Relaxed structures from a DFT study of atomic B adsorbed on Ir(211)

They can include metastable forms and reference structures, such as a clean host or a free molecule. Learned potentials proposed many of the starting structures, and made any amorphous part.

A slab (BIr72), relaxed in rev-vdW-DF2 with the first 36 atoms held:
73
Lattice="10.5678 0 0 -2.1136 10.3543 0 0 0 22.5" pbc="T T F"
Ir 9.511 0.863 6
Ir 7.397 2.589 6
Ir 5.284 4.314 6
Ir 3.17 6.04 6
Ir 1.057 7.766 6
Ir -1.057 9.492 6
Ir 3.523 0 6.788
Ir 1.409 1.726 6.788
Ir -0.705 3.451 6.788
Ir 7.75 5.177 6.788
Ir 5.636 6.903 6.788
Ir 3.523 8.629 6.788
Ir 5.988 0.863 7.575
Ir 3.875 2.589 7.575
Ir 1.761 4.314 7.575
Ir -0.352 6.04 7.575
Ir 8.102 7.766 7.575
Ir 5.988 9.492 7.575
Ir 0 0 8.363
Ir 8.454 1.726 8.363
Ir 6.341 3.451 8.363
Ir 4.227 5.177 8.363
Ir 2.114 6.903 8.363
Ir 0 8.629 8.363
Ir 2.466 0.863 9.151
Ir 0.352 2.589 9.151
Ir 8.806 4.314 9.151
Ir 6.693 6.04 9.151
Ir 4.579 7.766 9.151
Ir 2.466 9.492 9.151
Ir 7.045 0 9.938
Ir 4.932 1.726 9.938
Ir 2.818 3.451 9.938
Ir 0.705 5.177 9.938
Ir -1.409 6.903 9.938
Ir 7.045 8.629 9.938
Ir 9.494 0.847 10.718
Ir 7.378 2.565 10.717
Ir 5.271 4.295 10.718
Ir 3.158 6.02 10.708
Ir 1.043 7.749 10.708
Ir -1.074 9.475 10.708
Ir 1.389 1.704 11.449
Ir 5.619 6.878 11.449
Ir 9.838 3.425 11.463
Ir 7.728 5.147 11.463
Ir 3.494 8.597 11.464
Ir 1.383 10.32 11.464
Ir -0.362 6.028 12.233
Ir 5.99 0.865 12.259
Ir 3.878 2.598 12.255
Ir 1.762 4.318 12.253
Ir 8.105 7.767 12.253
Ir 5.997 9.496 12.255
Ir 8.456 1.728 13.148
Ir 6.343 3.453 13.148
Ir 4.217 5.18 13.136
Ir -2.109 10.345 13.136
Ir 2.165 6.919 13.191
Ir 0.006 8.682 13.191
Ir 2.457 0.885 13.786
Ir 0.331 2.546 13.768
Ir 8.792 4.296 13.79
Ir 6.655 6.011 13.768
Ir 4.603 7.762 13.786
Ir 2.495 9.528 13.802
Ir 4.878 1.687 14.504
Ir 2.747 3.392 14.5
Ir 0.67 5.078 14.542
Ir 9.069 6.849 14.542
B 0.573 7.173 14.525
Ir 7.001 8.547 14.5
Ir 4.904 10.294 14.504

A slab (BIr72), relaxed in rev-vdW-DF2 with the first 36 atoms held:
73
Lattice="10.5678 0 0 -2.1136 10.3543 0 0 0 22.5" pbc="T T F"
Ir 9.511 0.863 6
Ir 7.397 2.589 6
Ir 5.284 4.314 6
Ir 3.17 6.04 6
Ir 1.057 7.766 6
Ir -1.057 9.492 6
Ir 3.523 0 6.788
Ir 1.409 1.726 6.788
Ir -0.705 3.451 6.788
Ir 7.75 5.177 6.788
Ir 5.636 6.903 6.788
Ir 3.523 8.629 6.788
Ir 5.988 0.863 7.575
Ir 3.875 2.589 7.575
Ir 1.761 4.314 7.575
Ir -0.352 6.04 7.575
Ir 8.102 7.766 7.575
Ir 5.988 9.492 7.575
Ir 0 0 8.363
Ir 8.454 1.726 8.363
Ir 6.341 3.451 8.363
Ir 4.227 5.177 8.363
Ir 2.114 6.903 8.363
Ir 0 8.629 8.363
Ir 2.466 0.863 9.151
Ir 0.352 2.589 9.151
Ir 8.806 4.314 9.151
Ir 6.693 6.04 9.151
Ir 4.579 7.766 9.151
Ir 2.466 9.492 9.151
Ir 7.045 0 9.938
Ir 4.932 1.726 9.938
Ir 2.818 3.451 9.938
Ir 0.705 5.177 9.938
Ir -1.409 6.903 9.938
Ir 7.045 8.629 9.938
Ir 9.494 0.842 10.718
Ir 7.385 2.573 10.722
Ir 5.267 4.294 10.718
Ir 3.153 6.025 10.715
Ir 1.045 7.751 10.715
Ir -1.068 9.472 10.715
Ir 1.384 1.698 11.452
Ir 9.848 3.435 11.47
Ir 7.737 5.159 11.47
Ir 5.615 6.872 11.452
Ir 3.503 8.606 11.453
Ir 1.391 10.33 11.453
Ir 5.989 0.864 12.253
Ir 3.881 2.59 12.253
Ir 1.747 4.317 12.253
Ir -0.345 6.049 12.274
Ir 8.107 7.752 12.253
Ir 5.989 9.497 12.253
Ir 4.22 5.176 13.137
Ir 2.109 6.911 13.135
Ir 0.009 8.626 13.135
Ir 8.454 10.347 13.137
Ir 8.459 1.711 13.161
Ir 6.325 3.453 13.161
Ir 2.46 0.844 13.775
Ir 0.362 2.535 13.767
Ir 8.732 4.223 13.805
Ir 6.639 6.039 13.767
Ir 4.562 7.757 13.775
Ir 2.458 9.482 13.78
Ir 4.871 1.653 14.5
Ir 2.773 3.36 14.505
Ir 6.965 8.567 14.505
Ir 4.873 10.281 14.5
Ir 0.818 5.116 14.577
Ir 9.076 7.002 14.577
B -1.015 5.228 15.362
